Relaxed structures: P63/mmc Cr2AlC(0001) on P63/mmc InSe(0001)

9 cells of Cr2AlC(0001) on 4 of InSe(0001), with [1-210] along [11-20]; the film is strained by −5.0% and −5.0% in the plane and +2.4% along its normal. The learned potential PET-MAD placed the film on the substrate, for up to three pairs of terminations. DFT then relaxed up to 6 Å on each side of the interface, with the rest of the substrate held and the rest of the film rigid, and the same atoms of each slab alone.

The strained slab of P63/mmc Cr2AlC(0001) alone (18 Al, 18 C and 36 Cr atoms), relaxed in r2SCAN+rVV10:
72
Lattice="8.0513 0 0 -4.0256 6.9726 0 0 0 24" pbc="T T F"
Cr 1.284 0.785 6.567
Cr 3.968 0.785 6.567
Cr 6.652 0.785 6.567
Cr -0.058 3.11 6.567
Cr 2.626 3.11 6.567
Cr 5.31 3.11 6.567
Cr -1.4 5.434 6.567
Cr 1.284 5.434 6.567
Cr 3.968 5.434 6.567
C -0.068 1.566 7.651
C 2.616 1.566 7.651
C 5.3 1.566 7.651
C -1.41 3.89 7.651
C 1.274 3.89 7.651
C 3.958 3.89 7.652
C -2.752 6.214 7.651
C -0.068 6.214 7.651
C 2.616 6.214 7.652
Cr 2.611 0.019 8.809
Cr 5.294 0.019 8.809
Cr 7.978 0.019 8.809
Cr 1.269 2.343 8.809
Cr 3.953 2.343 8.809
Cr 6.636 2.343 8.809
Cr -0.073 4.668 8.809
Cr 2.611 4.668 8.809
Cr 5.294 4.668 8.809
Al 1.278 0.787 10.918
Al 3.961 0.787 10.918
Al 6.645 0.787 10.918
Al -0.064 3.111 10.918
Al 2.62 3.111 10.918
Al 5.303 3.111 10.918
Al -1.406 5.435 10.918
Al 1.278 5.435 10.918
Al 3.961 5.435 10.918
Cr 2.616 0.012 13.022
Cr 5.3 0.012 13.022
Cr 7.984 0.012 13.022
Cr 1.274 2.336 13.022
Cr 3.958 2.336 13.022
Cr 6.642 2.336 13.022
Cr -0.068 4.66 13.022
Cr 2.616 4.66 13.022
Cr 5.3 4.66 13.022
C -0.068 1.561 14.152
C 2.616 1.561 14.152
C 5.3 1.561 14.152
C -1.41 3.885 14.152
C 1.274 3.885 14.152
C 3.958 3.885 14.152
C -2.752 6.209 14.152
C -0.068 6.209 14.152
C 2.616 6.209 14.152
Cr 1.275 0.786 15.275
Cr 3.959 0.786 15.275
Cr 6.643 0.786 15.275
Cr -0.067 3.111 15.275
Cr 2.617 3.111 15.275
Cr 5.301 3.111 15.275
Cr -1.408 5.435 15.275
Cr 1.275 5.435 15.275
Cr 3.959 5.435 15.275
Al 2.615 0.006 17.438
Al 5.298 0.006 17.438
Al 7.982 0.006 17.438
Al 1.273 2.33 17.438
Al 3.956 2.33 17.438
Al 6.64 2.33 17.438
Al -0.069 4.655 17.438
Al 2.615 4.655 17.438
Al 5.298 4.655 17.438

The interface (18 Al, 18 C, 36 Cr, 24 In and 24 Se atoms), relaxed in r2SCAN+rVV10:
120
Lattice="8.0513 0 0 -4.0256 6.9726 0 0 0 50.4" pbc="T T F"
Se 0.006 2.33 7.014
Se 4.032 2.33 7.014
Se -2.006 5.816 7.014
Se 2.019 5.816 7.014
In 2.019 1.17 8.284
In 6.044 1.17 8.284
In 0.006 4.656 8.284
In 4.032 4.656 8.284
In 2.013 1.162 11.082
In 6.038 1.162 11.082
In 0 4.648 11.082
In 4.026 4.648 11.082
Se 0 2.324 12.349
Se 4.026 2.324 12.349
Se -2.013 5.81 12.349
Se 2.013 5.81 12.349
Se 2.013 1.162 15.478
Se 6.038 1.162 15.478
Se 0 4.648 15.478
Se 4.026 4.648 15.478
In 0 2.324 16.746
In 4.026 2.324 16.746
In -2.013 5.81 16.746
In 2.013 5.81 16.746
In 0 2.324 19.537
In 4.026 2.324 19.537
In -2.013 5.81 19.537
In 2.013 5.81 19.537
Se 2.013 1.162 20.805
Se 6.038 1.162 20.805
Se 0 4.648 20.805
Se 4.026 4.648 20.805
Se 0 2.324 23.934
Se 4.026 2.324 23.934
Se -2.013 5.81 23.934
Se 2.013 5.81 23.934
In 2.011 1.163 25.188
In 6.038 1.163 25.19
In -0.002 4.649 25.186
In 4.024 4.649 25.178
In 4.004 4.623 27.941
In 1.99 1.144 27.964
In 6.023 1.145 27.967
In -0.023 4.625 27.959
Se -0.017 2.308 29.245
Se 4.003 2.308 29.229
Se -2.044 5.781 29.223
Se 1.996 5.779 29.219
Al 1.384 0.07 32.593
Al 4.07 0.054 32.557
Al 6.763 0.066 32.581
Al 0.044 2.38 32.569
Al 2.711 2.386 32.586
Al 5.425 2.384 32.58
Al -1.283 4.694 32.586
Al 1.38 4.686 32.581
Al 4.071 4.702 32.622
Cr 1.379 1.605 34.71
Cr 4.065 1.606 34.694
Cr 6.749 1.606 34.707
Cr 0.038 3.926 34.711
Cr 2.723 3.929 34.721
Cr 5.406 3.929 34.721
Cr -1.304 6.251 34.701
Cr 1.38 6.252 34.695
Cr 4.064 6.252 34.721
C 2.731 0.825 35.839
C 5.413 0.824 35.838
C 4.072 3.147 35.848
C 0.047 5.473 35.841
C 0.045 0.826 35.851
C -1.294 3.148 35.852
C 1.387 3.149 35.853
C -2.636 5.474 35.85
C 2.727 5.475 35.85
Cr 1.399 0.045 36.981
Cr 4.08 0.046 36.974
Cr 6.761 0.046 36.983
Cr 0.054 2.369 36.988
Cr 2.74 2.367 36.981
Cr 5.422 2.366 36.981
Cr -1.285 4.695 36.983
Cr 1.395 4.696 36.984
Cr 4.081 4.693 36.984
Al 1.391 1.596 39.088
Al 4.075 1.596 39.088
Al 6.759 1.596 39.088
Al 0.049 3.92 39.088
Al 2.733 3.92 39.088
Al 5.417 3.92 39.088
Al -1.292 6.245 39.088
Al 1.391 6.245 39.088
Al 4.075 6.245 39.088
Cr 1.393 0.051 41.193
Cr 4.077 0.051 41.193
Cr 6.761 0.051 41.193
Cr 0.051 2.375 41.193
Cr 2.735 2.375 41.193
Cr 5.419 2.375 41.193
Cr -1.29 4.699 41.193
Cr 1.393 4.699 41.193
Cr 4.077 4.699 41.193
C 0.05 0.826 42.342
C 2.734 0.826 42.342
C 5.418 0.826 42.342
C -1.292 3.15 42.342
C 1.392 3.15 42.342
C 4.076 3.15 42.342
C -2.634 5.474 42.342
C 0.05 5.474 42.342
C 2.734 5.474 42.342
Cr 1.392 1.601 43.448
Cr 4.076 1.601 43.448
Cr 6.759 1.601 43.448
Cr 0.05 3.925 43.448
Cr 2.734 3.925 43.448
Cr 5.418 3.925 43.448
Cr -1.292 6.249 43.448
Cr 1.392 6.249 43.448
Cr 4.076 6.249 43.448

The strained slab of P63/mmc Cr2AlC(0001) alone (18 Al, 18 C and 36 Cr atoms), relaxed in r2SCAN+rVV10:
72
Lattice="8.0513 0 0 -4.0256 6.9726 0 0 0 24" pbc="T T F"
Al 1.378 0.044 6.574
Al 4.061 0.044 6.575
Al 6.745 0.044 6.575
Al 0.036 2.368 6.574
Al 2.719 2.368 6.575
Al 5.403 2.368 6.575
Al -1.306 4.692 6.575
Al 1.378 4.692 6.575
Al 4.061 4.692 6.575
Cr 1.368 1.599 8.699
Cr 4.052 1.599 8.699
Cr 6.735 1.599 8.699
Cr 0.026 3.923 8.699
Cr 2.71 3.923 8.699
Cr 5.394 3.923 8.699
Cr -1.316 6.248 8.699
Cr 1.368 6.248 8.699
Cr 4.052 6.248 8.699
C 0.034 0.82 9.838
C 2.718 0.82 9.838
C 5.401 0.82 9.838
C -1.308 3.144 9.838
C 1.376 3.144 9.838
C 4.059 3.144 9.838
C -2.65 5.468 9.838
C 0.034 5.468 9.838
C 2.718 5.468 9.838
Cr 1.386 0.039 10.973
Cr 4.07 0.039 10.973
Cr 6.753 0.039 10.973
Cr 0.044 2.364 10.973
Cr 2.728 2.364 10.973
Cr 5.411 2.364 10.973
Cr -1.298 4.688 10.973
Cr 1.386 4.688 10.973
Cr 4.07 4.688 10.973
Al 1.38 1.591 13.08
Al 4.064 1.591 13.08
Al 6.747 1.591 13.08
Al 0.038 3.915 13.08
Al 2.722 3.915 13.08
Al 5.405 3.915 13.08
Al -1.304 6.239 13.08
Al 1.38 6.239 13.08
Al 4.064 6.239 13.08
Cr 1.382 0.046 15.184
Cr 4.065 0.046 15.184
Cr 6.749 0.046 15.184
Cr 0.04 2.37 15.184
Cr 2.724 2.37 15.184
Cr 5.407 2.37 15.184
Cr -1.302 4.694 15.184
Cr 1.382 4.694 15.184
Cr 4.065 4.694 15.184
C 0.039 0.821 16.334
C 2.722 0.821 16.334
C 5.406 0.821 16.334
C -1.303 3.145 16.334
C 1.381 3.145 16.334
C 4.064 3.145 16.334
C -2.645 5.469 16.334
C 0.039 5.469 16.334
C 2.722 5.469 16.334
Cr 1.38 1.595 17.44
Cr 4.064 1.595 17.44
Cr 6.748 1.595 17.44
Cr 0.038 3.92 17.44
Cr 2.722 3.92 17.44
Cr 5.406 3.92 17.44
Cr -1.304 6.244 17.44
Cr 1.38 6.244 17.44
Cr 4.064 6.244 17.44
